Relaxed structures from a DFT study of a free-standing (010) film of 6 cation layers cut from polar orthorhombic (Pca21) HfO2; polar axis c, at +3% biaxial strain, bare

They can include metastable forms, forms that only their symmetry keeps from distorting, and reference structures, such as a clean host or a free molecule. Many lattices were held, and may come from another functional. Learned potentials proposed many of the starting structures, and made any amorphous part.

A bulk crystal (HfO2), relaxed in r2SCAN+rVV10 with the lattice of the film's plane held:
{"group": "Pca2_1", "cell": {"a": 5.381, "b": 4.915, "c": 5.189}, "sites": [["Hf", "4a", 0.0371, 0.2676, 0.2506], ["O", "4a", 0.1349, 0.0652, 0.6049], ["O", "4a", 0.223, 0.5362, 0.9935]]}

A film (12 Hf and 24 O atoms), relaxed in r2SCAN+rVV10:
36
Lattice="5.1893 0 0 0 5.3815 0 0 0 27.9" pbc="T T F"
O 4.735 0.939 7.002
O 2.14 1.78 7.002
Hf 1.173 0.402 8.008
Hf 3.767 2.317 8.008
O 5.085 3.922 8.766
O 2.49 4.179 8.767
O 2.57 1.339 9.412
O 5.165 1.38 9.413
Hf 1.248 2.965 10.179
Hf 3.843 5.137 10.179
O 3.17 3.407 11.13
O 0.575 4.694 11.13
O 3.215 0.692 11.891
O 0.621 2.027 11.891
Hf 1.291 0.236 12.826
Hf 3.885 2.484 12.826
O 5.142 3.95 13.737
O 2.548 4.15 13.736
O 5.143 1.26 14.163
O 2.548 1.459 14.163
Hf 1.291 2.926 15.074
Hf 3.885 5.175 15.074
O 3.215 3.383 16.009
O 0.621 4.718 16.009
O 3.17 0.717 16.77
O 0.575 2.003 16.77
Hf 1.248 0.274 17.721
Hf 3.843 2.446 17.721
O 2.57 4.03 18.487
O 5.165 4.071 18.487
O 5.085 1.232 19.134
O 2.49 1.488 19.133
Hf 1.173 3.093 19.891
Hf 3.767 5.008 19.892
O 4.735 3.63 20.898
O 2.14 4.471 20.898

A film (12 Hf and 24 O atoms), relaxed in r2SCAN+rVV10:
36
Lattice="5.1893 0 0 0 5.3815 0 0 0 27.9" pbc="T T F"
O 4.706 0.915 6.982
O 2.111 1.757 6.982
Hf 1.144 0.378 7.988
Hf 3.738 2.294 7.988
O 5.056 3.898 8.746
O 2.461 4.155 8.746
O 2.541 1.315 9.392
O 5.136 1.356 9.392
Hf 1.22 2.941 10.158
Hf 3.814 5.113 10.158
O 3.141 3.384 11.11
O 0.546 4.669 11.11
O 3.187 0.669 11.869
O 0.592 2.003 11.869
Hf 1.265 0.213 12.804
Hf 3.86 2.46 12.804
O 5.117 3.923 13.72
O 2.523 4.131 13.719
O 5.116 1.231 14.139
O 2.521 1.442 14.139
Hf 1.264 2.904 15.055
Hf 3.858 5.151 15.055
O 3.175 3.365 16.002
O 0.581 4.689 16.002
O 3.128 0.691 16.738
O 0.533 1.982 16.738
Hf 1.222 0.252 17.702
Hf 3.817 2.422 17.702
O 2.426 4.034 18.472
O 5.021 4.022 18.472
O 5.135 1.309 19.126
O 2.541 1.365 19.126
Hf 1.258 3.058 19.883
Hf 3.852 4.998 19.883
O 2.796 3.692 20.918
O 0.202 4.366 20.918

A film (12 Hf and 24 O atoms), relaxed in r2SCAN+rVV10:
36
Lattice="5.1893 0 0 0 5.3815 0 0 0 28" pbc="T T F"
O 2.117 0.92 6.999
O 4.712 1.751 6.999
Hf 0.492 0.38 8.002
Hf 3.087 2.291 8.002
O 1.816 3.931 8.725
O 4.411 4.121 8.725
O 4.251 1.291 9.417
O 1.656 1.38 9.417
Hf 0.408 2.959 10.142
Hf 3.003 5.093 10.142
O 3.775 3.486 11.13
O 1.181 4.566 11.131
O 3.073 0.784 11.906
O 0.479 1.887 11.906
Hf 1.273 0.233 12.898
Hf 3.868 2.437 12.898
O 2.525 4.027 13.722
O 5.119 4.025 13.722
O 2.525 1.337 14.278
O 5.119 1.334 14.278
Hf 1.274 2.924 15.102
Hf 3.868 5.128 15.102
O 3.073 3.475 16.094
O 0.479 4.578 16.093
O 3.776 0.795 16.87
O 1.181 1.875 16.869
Hf 0.409 0.269 17.858
Hf 3.003 2.403 17.858
O 4.251 3.982 18.583
O 1.657 4.071 18.583
O 1.816 1.241 19.274
O 4.411 1.431 19.275
Hf 0.493 3.071 19.998
Hf 3.087 4.983 19.998
O 2.118 3.611 21.001
O 4.713 4.442 21.001
